Relaxed structures: P-6m2 TaN(10-10) on Fm-3m Co(111)

3 cells of TaN(10-10) on 5 of Co(111), with [1-213] along [1-21]; the film is strained by +4.6% and +0.3% in the plane and −0.7% along its normal. The learned potential PET-MAD placed the film on the substrate, for up to three pairs of terminations. DFT then relaxed up to 6 Å on each side of the interface, with the rest of the substrate held and the rest of the film rigid, and the same atoms of each slab alone.

The interface (30 Co, 15 N and 15 Ta atoms), relaxed in r2SCAN+rVV10:
60
Lattice="0 4.2894 0 -6.1912 -2.1447 0 0 0 35.84" pbc="T T F"
Co -4.953 -1.43 6.607
Co -3.715 0.715 6.607
Co -1.238 0.715 6.607
Co -2.477 2.86 6.607
Co 0 2.86 6.607
Co -3.715 -0.715 8.629
Co -4.953 1.43 8.629
Co -2.477 1.43 8.629
Co 0 1.43 8.629
Co -1.238 3.575 8.629
Co -4.953 0 10.651
Co -2.477 0 10.651
Co 0 0 10.651
Co -3.715 2.145 10.651
Co -1.238 2.145 10.651
Co 0 2.882 12.643
Co -4.946 -1.42 12.654
Co -3.707 0.715 12.67
Co -1.245 0.726 12.655
Co -2.484 2.859 12.671
Co -6.19 -0.671 14.616
Co -3.712 -0.717 14.736
Co -4.918 1.442 14.658
Co -2.478 1.426 14.741
Co -1.27 3.584 14.66
Co -6.189 -2.081 16.492
Co -5.016 0.072 16.644
Co -1.17 2.21 16.648
Co -2.43 0.044 16.766
Co -3.76 2.194 16.765
N -0.001 2.17 18.492
N -2.085 0.039 18.649
N -4.112 2.181 18.649
Ta -4.124 0.036 19.242
Ta -0.001 0.036 19.225
Ta -2.072 2.178 19.241
N -5.166 1.111 20.938
N -1.03 1.12 20.938
N -3.097 -1.028 20.963
Ta -5.163 -1.03 21.776
Ta -3.097 1.118 21.782
Ta -1.032 3.265 21.776
N -2.065 0.047 23.456
N -4.128 2.192 23.456
N -0.001 2.192 23.456
Ta -4.131 0.045 24.297
Ta -0.004 0.045 24.297
Ta -2.067 2.19 24.297
N -3.098 -1.027 25.965
N -5.162 1.117 25.965
N -1.035 1.117 25.965
Ta -5.16 -1.026 26.814
Ta -3.096 1.119 26.814
Ta -1.032 3.264 26.814
N -6.19 0.05 28.499
N -2.062 0.05 28.499
N -4.126 2.195 28.499
Ta -6.189 -2.094 29.27
Ta -4.125 0.051 29.27
Ta -2.061 2.196 29.27

The strained slab of P-6m2 TaN(10-10) alone (15 N and 15 Ta atoms), relaxed in r2SCAN+rVV10:
30
Lattice="0 4.2894 0 -6.1912 -2.1447 0 0 0 24" pbc="T T F"
N -2.068 0.077 6.688
N -4.131 2.221 6.688
N -0.004 2.221 6.688
Ta -4.131 0.077 7.269
Ta -0.004 0.077 7.269
Ta -2.068 2.222 7.269
N -3.1 -0.996 9.024
N -5.163 1.149 9.024
N -1.036 1.149 9.024
Ta -5.163 -0.995 9.845
Ta -3.099 1.149 9.845
Ta -1.036 3.294 9.845
N -2.067 0.078 11.525
N -4.13 2.223 11.525
N -0.003 2.223 11.525
Ta -4.133 0.076 12.365
Ta -0.006 0.076 12.365
Ta -2.069 2.221 12.365
N -3.1 -0.996 14.034
N -5.164 1.148 14.034
N -1.036 1.148 14.034
Ta -5.161 -0.995 14.883
Ta -3.098 1.15 14.883
Ta -1.034 3.295 14.883
N -2.064 0.081 16.568
N -4.128 2.226 16.568
N 0 2.226 16.568
Ta -4.127 0.082 17.339
Ta 0 0.082 17.339
Ta -2.063 2.227 17.339
